Relaxed structures: I-42d CuGaTe2(110) on P213 FeSi(110)

1 cell of CuGaTe2(110) on 2 of FeSi(110), with [1-1-1] along [1-11]; the film is strained by +3.9% and +3.6% in the plane and −2.3% along its normal. The learned potential PET-MAD placed the film on the substrate, for up to three pairs of terminations. DFT then relaxed up to 6 Å on each side of the interface, with the rest of the substrate held and the rest of the film rigid, and the same atoms of each slab alone.

The interface (11 Cu, 64 Fe, 11 Ga, 64 Si and 22 Te atoms), relaxed in r2SCAN+rVV10:
172
Lattice="4.3987 6.2207 0 -4.3987 6.2207 0 0 0 60.48" pbc="T T F"
Si -1.744 6.091 7.013
Si 2.655 6.091 7.013
Si 1.746 3.683 7.607
Fe 0.466 5.555 7.587
Si 1.746 9.903 7.607
Fe 0.466 11.775 7.587
Fe -0.473 3.19 8.238
Fe -0.473 9.41 8.238
Fe -2.67 7.746 8.398
Fe 1.729 7.746 8.398
Si -0.42 1.023 8.923
Si -0.42 7.244 8.923
Fe -1.699 5.338 9.146
Fe 2.7 5.338 9.146
Si 0.408 4.687 9.674
Si 0.408 10.908 9.674
Si -1.794 3.083 10.046
Si -1.794 9.303 10.046
Fe 0.481 2.402 10.613
Si -2.598 6.806 10.619
Si 1.801 6.806 10.619
Fe 0.481 8.622 10.613
Fe -0.491 6.226 11.329
Fe 3.907 6.226 11.329
Fe -2.691 4.657 11.495
Fe 1.708 4.657 11.495
Si -0.405 4.094 12.175
Fe -1.707 8.473 12.172
Fe 2.692 8.473 12.172
Si -0.405 10.314 12.175
Si 0.401 1.555 12.736
Si 0.401 7.776 12.736
Si -1.798 6.221 13.155
Si 2.601 6.221 13.155
Si -2.601 3.678 13.723
Si 1.798 3.678 13.723
Fe -3.902 5.518 13.723
Fe 0.497 5.518 13.723
Fe -0.497 3.11 14.425
Fe -0.497 9.331 14.425
Fe -2.696 7.776 14.576
Fe 1.703 7.776 14.576
Si -0.401 0.988 15.278
Fe -1.703 5.368 15.278
Fe 2.696 5.368 15.278
Si -0.401 7.208 15.278
Si 0.401 4.665 15.846
Si 0.401 10.886 15.846
Si -1.798 3.11 16.266
Si -1.798 9.331 16.266
Fe 0.497 2.408 16.833
Si -2.601 6.788 16.833
Si 1.798 6.788 16.833
Fe 0.497 8.629 16.833
Fe -0.497 6.221 17.536
Fe 3.902 6.221 17.536
Fe -2.696 4.666 17.686
Fe 1.703 4.665 17.686
Si -0.401 4.098 18.389
Fe -1.703 8.478 18.389
Fe 2.696 8.478 18.389
Si -0.401 10.319 18.389
Si 0.401 1.555 18.956
Si 0.401 7.776 18.956
Si -1.798 6.221 19.376
Si 2.601 6.221 19.376
Si -2.601 3.678 19.944
Si 1.798 3.678 19.944
Fe -3.902 5.518 19.944
Fe 0.497 5.518 19.944
Fe -0.497 3.11 20.646
Fe -0.497 9.331 20.646
Fe -2.696 7.776 20.797
Fe 1.703 7.776 20.797
Si -0.401 0.988 21.499
Fe -1.703 5.368 21.499
Fe 2.696 5.368 21.499
Si -0.401 7.208 21.499
Si 0.401 4.665 22.067
Si 0.401 10.886 22.067
Si -1.798 3.11 22.486
Si -1.798 9.331 22.486
Fe 0.497 2.408 23.054
Si -2.601 6.788 23.054
Si 1.798 6.788 23.054
Fe 0.497 8.629 23.054
Fe -0.497 6.221 23.756
Fe 3.902 6.221 23.756
Fe -2.696 4.666 23.907
Fe 1.703 4.665 23.907
Si -0.401 4.098 24.609
Fe -1.703 8.478 24.609
Fe 2.696 8.478 24.609
Si -0.401 10.319 24.609
Si 0.401 1.555 25.177
Si 0.401 7.776 25.177
Si -1.798 6.221 25.597
Si 2.601 6.221 25.597
Si 1.799 3.676 26.165
Fe -3.9 5.517 26.161
Fe 0.497 5.518 26.162
Si 1.799 9.895 26.164
Fe -0.492 3.113 26.86
Fe -0.491 9.334 26.862
Fe -2.69 7.772 27.014
Fe 1.706 7.771 27.018
Si -0.397 0.974 27.712
Fe -1.704 5.362 27.716
Fe 2.679 5.358 27.714
Si -0.395 7.198 27.718
Si 0.418 4.688 28.285
Si 0.415 10.915 28.285
Si -1.797 3.098 28.679
Si -1.788 9.32 28.688
Fe 0.512 2.429 29.235
Fe 0.5 8.641 29.244
Si -2.605 6.769 29.298
Si 1.808 6.769 29.345
Fe 3.934 6.243 29.913
Fe -0.482 6.243 29.993
Fe -2.656 4.62 30.138
Fe 1.736 4.617 30.154
Si -0.374 4.11 30.697
Si -0.374 10.365 30.715
Fe 2.717 8.527 30.835
Fe -1.682 8.491 30.852
Si 0.418 1.524 31.309
Si 0.506 7.784 31.33
Cu 2.68 6.324 32.019
Ga -1.667 6.355 32.053
Te -2.675 3.801 32.683
Te 1.924 3.856 32.691
Te 3.105 7.015 34.552
Ga 0.98 2.261 34.686
Te -1.199 6.973 34.664
Cu 0.914 8.415 34.765
Te 0.973 10.148 36.645
Cu -1.266 5.383 36.674
Ga 3.108 5.399 36.672
Te 0.872 3.903 36.756
Cu 0.931 2.271 38.742
Te -1.312 6.999 38.684
Ga 0.931 8.51 38.741
Te 3.173 6.998 38.795
Te 0.974 3.889 40.758
Ga -1.27 5.399 40.813
Cu 3.131 5.382 40.811
Te 0.887 10.109 40.869
Te 3.086 6.999 42.83
Ga 0.931 2.29 42.886
Te -1.226 6.998 42.94
Cu 0.931 8.492 42.887
Te 0.973 10.109 44.903
Te 0.887 3.889 45.015
Cu -1.267 5.382 44.957
Ga 3.129 5.399 44.958
Cu 0.931 2.271 47.032
Te -1.312 6.999 46.975
Ga 0.931 8.51 47.032
Te 3.173 6.998 47.085
Te 0.967 3.882 49.04
Ga -1.26 5.412 49.111
Cu 3.122 5.377 49.133
Te 0.898 10.117 49.162
Te 3.028 7.062 51.12
Ga 0.915 2.251 51.158
Te -1.223 7.027 51.225
Cu 0.881 8.631 51.286
Cu -1.369 4.926 52.637
Ga 3.223 4.929 52.624
Te 0.899 3.824 53.267
Te 0.932 9.999 53.474

The strained slab of I-42d CuGaTe2(110) alone (11 Cu, 11 Ga and 22 Te atoms), relaxed in r2SCAN+rVV10:
44
Lattice="4.3987 6.2207 0 -4.3987 6.2207 0 0 0 34.56" pbc="T T F"
Te 0.977 9.989 6.72
Te 1.014 3.824 6.914
Cu 3.279 4.922 7.519
Ga -1.311 4.922 7.555
Te 3.142 7.007 8.945
Cu 1.05 8.61 8.889
Ga 1.005 2.235 9.012
Te -1.104 7.047 9.041
Cu -1.192 5.367 11.024
Te 1.031 10.094 11.009
Te 0.952 3.849 11.121
Ga 3.182 5.388 11.056
Cu 0.997 2.244 13.133
Te -1.247 6.972 13.075
Ga 0.996 8.483 13.132
Te 3.238 6.972 13.186
Te 1.039 3.862 15.149
Ga -1.205 5.372 15.204
Cu 3.196 5.355 15.203
Te 0.953 10.082 15.261
Te 3.151 6.972 17.221
Ga 0.996 2.263 17.278
Te -1.161 6.972 17.331
Cu 0.996 8.465 17.278
Cu -1.202 5.355 19.348
Ga 3.194 5.372 19.35
Te 1.039 10.082 19.295
Te 0.953 3.862 19.406
Cu 0.997 2.244 21.424
Te -1.247 6.972 21.366
Ga 0.996 8.483 21.423
Te 3.238 6.972 21.477
Te 1.032 3.855 23.432
Ga -1.195 5.385 23.502
Cu 3.187 5.35 23.524
Te 0.963 10.09 23.554
Ga 0.98 2.224 25.55
Te 3.093 7.035 25.512
Te -1.158 7 25.616
Cu 0.946 8.604 25.678
Cu -1.304 4.899 27.029
Ga 3.288 4.902 27.016
Te 0.964 3.797 27.658
Te 0.997 9.972 27.865
